Relaxed structures: P63/mmc PtSb(10-11) on R-3m Bi(0001)

4 cells of PtSb(10-11) on 6 of Bi(0001), with [01-1-1] along [1-210]; the film is strained by −0.3% and −2.8% in the plane and +2.2% along its normal. The learned potential PET-MAD placed the film on the substrate, for up to three pairs of terminations. DFT then relaxed up to 6 Å on each side of the interface, with the rest of the substrate held and the rest of the film rigid, and the same atoms of each slab alone.

The interface (36 Bi, 32 Pt and 32 Sb atoms), relaxed in r2SCAN+rVV10:
100
Lattice="-9.0474 0 0 2.2618 -11.7529 0 0 0 35.84" pbc="T T F"
Bi -6.791 -9.137 6.744
Bi -2.268 -9.137 6.744
Bi -4.53 -5.219 6.744
Bi -0.006 -5.219 6.744
Bi -6.792 -1.302 6.744
Bi -2.268 -1.302 6.744
Bi -2.269 -11.746 8.345
Bi 2.254 -11.746 8.345
Bi -4.531 -7.828 8.345
Bi -0.007 -7.828 8.345
Bi -6.793 -3.911 8.345
Bi -2.269 -3.911 8.345
Bi -4.527 -10.448 10.891
Bi -0.003 -10.448 10.891
Bi -6.789 -6.53 10.891
Bi -2.265 -6.53 10.891
Bi -4.527 -2.613 10.891
Bi -0.003 -2.613 10.891
Bi -6.828 -9.113 12.534
Bi -2.26 -9.137 12.531
Bi -4.53 -5.207 12.523
Bi -0.028 -5.193 12.511
Bi -6.799 -1.286 12.527
Bi -2.25 -1.283 12.523
Bi -2.33 -3.943 14.615
Bi 0.189 -7.675 14.731
Bi -4.43 -7.939 14.813
Bi -4.501 -0.241 14.829
Bi -6.976 -3.898 15.41
Bi -6.567 -11.582 15.466
Bi -0.27 -10.197 16.366
Bi -2.317 -6.504 16.433
Bi -4.005 -10.321 16.692
Bi -6.569 -6.698 16.66
Bi -4.46 -2.773 16.679
Bi -0.571 -2.506 16.742
Pt 1.332 -11.679 18.103
Pt -7.168 -2.777 18.079
Pt -1.538 -8.554 18.288
Pt -4.283 -5.539 18.319
Sb 0.225 -6.934 19.344
Sb -6.103 -9.946 19.357
Sb -2.514 -3.986 19.409
Sb -5.472 -1.147 19.395
Pt -3.32 -10.217 19.568
Pt -6.098 -7.245 19.571
Pt 0.185 -4.28 19.749
Pt -2.688 -1.327 19.697
Sb -0.554 -10.44 19.895
Sb -3.401 -7.512 19.911
Sb -6.183 -4.52 19.901
Sb 0.094 -1.599 19.936
Pt -4.995 -11.683 21.212
Pt 1.216 -8.748 21.167
Pt -1.602 -5.836 21.197
Pt -4.42 -2.894 21.206
Sb -3.194 -10.068 22.397
Sb -6.036 -7.134 22.397
Sb -2.641 -1.249 22.443
Sb 0.187 -4.193 22.465
Pt -0.47 -10.332 22.704
Pt -3.299 -7.406 22.697
Pt -6.115 -4.463 22.717
Pt 0.098 -1.497 22.748
Sb -6.777 -10.54 22.983
Sb -0.543 -7.623 22.984
Sb -3.374 -4.693 22.995
Sb -6.204 -1.746 23.001
Pt -5.002 -8.882 24.252
Pt -7.829 -5.944 24.252
Pt -1.609 -3.006 24.252
Pt -4.437 -0.067 24.252
Sb -0.396 -10.201 25.555
Sb -3.223 -7.263 25.555
Sb -6.051 -4.325 25.555
Sb 0.169 -1.387 25.555
Pt -6.695 -10.442 25.831
Pt -0.475 -7.504 25.831
Pt -3.302 -4.566 25.831
Pt -6.13 -1.627 25.831
Sb -3.968 -10.689 26.016
Sb -6.795 -7.75 26.016
Sb -0.575 -4.812 26.016
Sb -3.403 -1.874 26.016
Pt -2.204 -9.07 27.339
Pt -5.031 -6.132 27.339
Pt -7.858 -3.194 27.339
Pt -1.638 -0.255 27.339
Pt -3.992 -10.756 28.631
Sb -6.613 -10.438 28.645
Pt -6.819 -7.818 28.631
Sb -0.393 -7.5 28.645
Pt -0.599 -4.88 28.631
Sb -3.22 -4.562 28.645
Pt -3.426 -1.941 28.631
Sb -6.047 -1.623 28.645
Sb -1.284 -10.991 29.122
Sb -4.111 -8.052 29.122
Sb -6.938 -5.114 29.122
Sb -0.718 -2.176 29.122

The strained slab of P63/mmc PtSb(10-11) alone (32 Pt and 32 Sb atoms), relaxed in r2SCAN+rVV10:
64
Lattice="-9.0474 0 0 2.2618 -11.7529 0 0 0 24" pbc="T T F"
Pt 1.354 -11.452 6.67
Pt -1.473 -8.514 6.67
Pt -4.3 -5.576 6.67
Pt -7.128 -2.637 6.67
Sb -5.835 -9.874 7.345
Sb 0.386 -6.936 7.344
Sb -2.442 -3.998 7.345
Sb -5.269 -1.06 7.344
Pt -3.234 -10.227 7.901
Pt -6.062 -7.289 7.901
Pt 0.159 -4.35 7.901
Pt -2.669 -1.412 7.901
Sb -0.529 -10.436 8.079
Sb -3.356 -7.498 8.079
Sb -6.184 -4.559 8.079
Sb 0.036 -1.621 8.079
Pt -5.026 -11.699 9.37
Pt 1.194 -8.761 9.37
Pt -1.634 -5.823 9.37
Pt -4.461 -2.885 9.37
Sb -3.205 -10.116 10.614
Sb -6.032 -7.178 10.614
Sb 0.188 -4.24 10.614
Sb -2.639 -1.302 10.614
Pt -0.469 -10.366 10.898
Pt -3.296 -7.428 10.898
Pt -6.124 -4.49 10.898
Pt 0.097 -1.551 10.898
Sb -6.795 -10.591 11.137
Sb -0.575 -7.653 11.137
Sb -3.402 -4.715 11.137
Sb -6.229 -1.776 11.137
Pt -5 -8.949 12.416
Pt -7.827 -6.01 12.416
Pt -1.607 -3.072 12.416
Pt -4.434 -0.134 12.416
Sb -0.394 -10.268 13.719
Sb -3.221 -7.33 13.719
Sb -6.048 -4.392 13.719
Sb 0.172 -1.454 13.719
Pt -6.692 -10.509 13.995
Pt -0.472 -7.57 13.995
Pt -3.3 -4.632 13.995
Pt -6.127 -1.694 13.995
Sb -3.966 -10.755 14.18
Sb -6.793 -7.817 14.18
Sb -0.573 -4.879 14.18
Sb -3.4 -1.941 14.18
Pt -2.201 -9.137 15.503
Pt -5.028 -6.198 15.503
Pt -7.856 -3.26 15.503
Pt -1.636 -0.322 15.503
Pt -3.989 -10.823 16.795
Sb -6.61 -10.505 16.809
Pt -6.816 -7.884 16.795
Sb -0.39 -7.566 16.809
Pt -0.596 -4.946 16.795
Sb -3.217 -4.628 16.809
Pt -3.424 -2.008 16.795
Sb -6.045 -1.69 16.809
Sb -1.281 -11.057 17.286
Sb -4.109 -8.119 17.286
Sb -6.936 -5.181 17.286
Sb -0.716 -2.243 17.286

The interface (36 Bi, 32 Pt and 32 Sb atoms), relaxed in r2SCAN+rVV10:
100
Lattice="-9.0474 0 0 2.2618 -11.7529 0 0 0 35.84" pbc="T T F"
Bi -6.791 -9.137 6.503
Bi -2.268 -9.137 6.503
Bi -4.53 -5.219 6.503
Bi -0.006 -5.219 6.503
Bi -6.792 -1.302 6.503
Bi -2.268 -1.302 6.503
Bi -2.269 -11.746 8.103
Bi 2.254 -11.746 8.103
Bi -4.531 -7.828 8.103
Bi -0.007 -7.828 8.103
Bi -6.793 -3.911 8.103
Bi -2.269 -3.911 8.103
Bi -4.527 -10.448 10.65
Bi -0.003 -10.448 10.65
Bi -6.789 -6.53 10.65
Bi -2.265 -6.53 10.65
Bi -4.527 -2.613 10.65
Bi -0.003 -2.613 10.65
Bi -6.79 -9.128 12.257
Bi -2.27 -9.139 12.291
Bi -4.522 -5.202 12.268
Bi -0.012 -5.21 12.258
Bi -6.788 -1.284 12.277
Bi -2.276 -1.284 12.283
Bi -6.703 -11.694 14.617
Bi -4.562 -7.868 14.641
Bi -0.023 -7.851 14.583
Bi -6.773 -3.885 14.621
Bi -2.312 -3.949 14.672
Bi -4.465 -0.051 14.734
Bi -2.266 -6.593 16.238
Bi -6.847 -6.501 16.223
Bi -0.016 -2.555 16.2
Bi -4.472 -10.423 16.32
Bi 0.092 -10.393 16.257
Bi -4.542 -2.732 16.409
Sb -2.183 -9.557 18.769
Sb -4.948 -6.54 18.824
Sb -1.58 -0.849 18.784
Sb -7.755 -3.687 18.856
Pt 0.583 -9.776 19.089
Pt -2.178 -6.816 19.077
Pt -5.025 -3.837 19.127
Sb 0.452 -7.15 19.245
Pt -7.921 -0.925 19.241
Sb -5.849 -10.075 19.266
Sb -2.403 -4.188 19.322
Sb -5.323 -1.217 19.378
Pt -1.155 -11.449 20.528
Pt -4.013 -8.502 20.531
Pt -6.804 -5.581 20.614
Pt -0.57 -2.663 20.627
Sb 0.603 -9.802 21.794
Sb -2.228 -6.862 21.787
Sb -5.056 -3.91 21.837
Sb -7.892 -0.984 21.896
Pt -5.733 -10.075 22.089
Pt 0.471 -7.156 22.056
Pt -2.361 -4.194 22.078
Pt -5.17 -1.228 22.116
Sb -2.977 -10.284 22.325
Sb -2.417 -1.485 22.344
Sb -5.801 -7.378 22.358
Sb 0.411 -4.465 22.378
Pt 1.606 -11.575 23.634
Pt -1.206 -8.666 23.614
Pt -4.024 -5.726 23.634
Pt -6.858 -2.781 23.645
Sb -5.629 -9.946 24.917
Sb 0.591 -7.007 24.917
Sb -2.236 -4.069 24.917
Sb -5.063 -1.131 24.917
Pt -2.904 -10.192 25.168
Pt -5.732 -7.254 25.168
Pt 0.488 -4.315 25.168
Pt -2.339 -1.377 25.168
Sb -0.152 -10.421 25.428
Sb -2.979 -7.483 25.428
Sb -5.807 -4.545 25.428
Sb -8.634 -1.607 25.428
Pt 1.633 -8.815 26.737
Pt -1.195 -5.877 26.737
Pt -4.022 -2.939 26.737
Pt -6.849 -0.001 26.737
Sb -2.789 -10.092 27.942
Sb -5.617 -7.153 27.942
Sb 0.603 -4.215 27.942
Sb -2.224 -1.277 27.942
Pt -0.095 -10.343 28.186
Pt -2.922 -7.404 28.186
Pt -5.749 -4.466 28.186
Pt -8.577 -1.528 28.186
Sb -6.537 -10.689 28.689
Sb -0.317 -7.751 28.689
Sb -3.144 -4.813 28.689
Sb -5.971 -1.875 28.689
Pt -4.708 -9.098 29.359
Pt -7.536 -6.16 29.359
Pt -1.316 -3.222 29.359
Pt -4.143 -0.283 29.359

The strained slab of P63/mmc PtSb(10-11) alone (32 Pt and 32 Sb atoms), relaxed in r2SCAN+rVV10:
64
Lattice="-9.0474 0 0 2.2618 -11.7529 0 0 0 24" pbc="T T F"
Sb -2.02 -9.509 6.708
Sb -4.847 -6.571 6.708
Sb -7.674 -3.633 6.708
Sb -1.454 -0.695 6.708
Sb -5.771 -10.092 7.19
Pt 0.67 -9.762 7.234
Sb 0.449 -7.154 7.19
Pt -2.158 -6.824 7.234
Sb -2.378 -4.216 7.19
Pt -4.985 -3.886 7.234
Sb -5.205 -1.277 7.19
Pt -7.812 -0.947 7.234
Pt -1.151 -11.455 8.47
Pt -3.978 -8.517 8.47
Pt -6.805 -5.578 8.47
Pt -0.585 -2.64 8.47
Sb 0.596 -9.842 9.841
Sb -2.232 -6.904 9.841
Sb -5.059 -3.966 9.841
Sb -7.886 -1.028 9.841
Pt -5.731 -10.105 9.97
Pt 0.489 -7.167 9.97
Pt -2.338 -4.229 9.97
Pt -5.165 -1.291 9.97
Sb -2.979 -10.34 10.25
Sb -5.806 -7.402 10.25
Sb 0.414 -4.464 10.25
Sb -2.414 -1.526 10.25
Pt 1.638 -11.623 11.589
Pt -1.19 -8.685 11.589
Pt -4.017 -5.747 11.589
Pt -6.844 -2.809 11.589
Sb -5.613 -9.985 12.851
Sb 0.607 -7.047 12.851
Sb -2.22 -4.109 12.851
Sb -5.047 -1.17 12.851
Pt -2.888 -10.231 13.101
Pt -5.716 -7.293 13.101
Pt 0.504 -4.355 13.101
Pt -2.323 -1.417 13.101
Sb -0.136 -10.461 13.362
Sb -2.963 -7.522 13.362
Sb -5.791 -4.584 13.362
Sb -8.618 -1.646 13.362
Pt 1.648 -8.855 14.67
Pt -1.179 -5.916 14.67
Pt -4.006 -2.978 14.67
Pt -6.834 -0.04 14.67
Sb -2.774 -10.131 15.875
Sb -5.601 -7.193 15.875
Sb 0.619 -4.255 15.875
Sb -2.208 -1.316 15.875
Pt -0.079 -10.382 16.119
Pt -2.906 -7.444 16.119
Pt -5.734 -4.506 16.119
Pt -8.561 -1.567 16.119
Sb -6.521 -10.729 16.623
Sb -0.301 -7.791 16.623
Sb -3.128 -4.852 16.623
Sb -5.955 -1.914 16.623
Pt -4.692 -9.137 17.292
Pt -7.52 -6.199 17.292
Pt -1.3 -3.261 17.292
Pt -4.127 -0.323 17.292
